Relaxed structures from a DFT study of SiH3(NMe2) adsorbed on a free monolayer of WS2

They can include metastable forms and reference structures, such as a clean host or a free molecule. Learned potentials proposed many of the starting structures, and made any amorphous part.

A slab (C2H9NS32SiW16), relaxed in r2SCAN+rVV10 with the first atom held:
61
Lattice="12.6823 0 0 -6.3411 10.9832 0 0 0 24" pbc="T T F"
S 1.585 0.915 5
S 4.757 0.914 5.003
S 7.927 0.914 5.004
S 11.098 0.914 5.003
S 0.001 3.66 5.003
S 3.172 3.66 5.003
S 6.342 3.659 5.005
S 9.512 3.659 5.004
S -1.584 6.405 5.003
S 1.586 6.406 5.003
S 4.755 6.404 5.002
S 7.929 6.404 5.002
S -3.169 9.151 5.001
S 0.001 9.151 5.003
S 3.171 9.152 5.003
S 6.341 9.152 4.998
W 0.001 1.829 6.566
W 3.17 1.829 6.564
W 6.342 1.829 6.567
W 9.513 1.829 6.566
W -1.585 4.575 6.566
W 1.586 4.575 6.565
W 4.756 4.575 6.566
W 7.927 4.575 6.566
W -3.17 7.321 6.565
W 0.001 7.321 6.566
W 3.171 7.321 6.565
W 6.342 7.321 6.56
W -4.755 10.067 6.562
W -1.584 10.067 6.565
W 1.586 10.067 6.566
W 4.757 10.066 6.564
S 1.586 0.911 8.124
S 4.754 0.914 8.128
S 7.928 0.914 8.129
S 11.099 0.912 8.128
S 0.002 3.661 8.127
S 3.17 3.659 8.128
S 6.342 3.66 8.129
S 9.513 3.659 8.129
S -1.585 6.406 8.128
S 1.586 6.405 8.127
S 4.758 6.408 8.127
S 7.926 6.408 8.127
S -3.171 9.152 8.126
S 0 9.152 8.128
S 3.172 9.151 8.127
S 6.344 9.151 8.121
H 5.07 9.2 10.745
H 7.447 8.681 10.826
H -0.371 2.089 10.893
H 4.519 10.838 11.117
H 1.986 1.528 11.243
N -6.082 10.564 11.196
H -4.079 9.943 11.272
C 5.247 10.07 11.388
C -5.078 9.552 11.474
Si 0.586 1.22 11.622
H 5.053 9.761 12.426
H -5.109 9.198 12.516
H 0.431 1.507 13.081

A slab (C2H9NS32SiW16), relaxed in r2SCAN+rVV10 with the first atom held:
61
Lattice="12.6823 0 0 -6.3411 10.9832 0 0 0 24" pbc="T T F"
S 1.585 0.915 5
S 4.755 0.915 4.999
S 7.927 0.915 4.998
S 11.098 0.916 4.998
S 0.001 3.66 4.999
S 3.171 3.66 4.997
S 6.342 3.66 4.996
S 9.513 3.661 4.998
S -1.586 6.406 4.997
S 1.585 6.406 4.993
S 4.757 6.406 4.992
S 7.928 6.407 4.997
S -3.17 9.153 5
S 0 9.154 4.997
S 3.171 9.155 4.995
S 6.343 9.154 4.997
W 0.001 1.83 6.562
W 3.171 1.831 6.561
W 6.342 1.83 6.56
W 9.512 1.83 6.561
W -1.584 4.576 6.561
W 1.586 4.577 6.559
W 4.757 4.577 6.558
W 7.927 4.576 6.559
W -3.17 7.322 6.561
W 0.001 7.322 6.556
W 3.171 7.322 6.554
W 6.342 7.322 6.556
W -4.755 10.068 6.562
W -1.585 10.068 6.561
W 1.586 10.068 6.559
W 4.757 10.068 6.559
S 1.586 0.916 8.124
S 4.757 0.916 8.123
S 7.927 0.915 8.123
S 11.097 0.914 8.123
S 0.001 3.662 8.123
S 3.173 3.664 8.123
S 6.342 3.661 8.12
S 9.512 3.662 8.123
S -1.582 6.407 8.123
S 1.587 6.409 8.116
S 4.754 6.408 8.114
S 7.925 6.407 8.123
S -3.17 9.152 8.124
S 0.002 9.151 8.122
S 3.172 9.15 8.12
S 6.34 9.15 8.123
H 4.971 4.488 10.848
H 1.066 5.242 10.752
H 1.569 7.63 10.823
H 2.34 4.072 11.119
N 2.939 6.084 11.185
H 5.418 6.872 11.189
H 3.193 8.165 11.27
C 1.938 5.051 11.389
C 2.427 7.414 11.47
Si 4.576 5.715 11.583
H 1.585 5.005 12.43
H 2.094 7.525 12.513
H 4.798 5.457 13.039
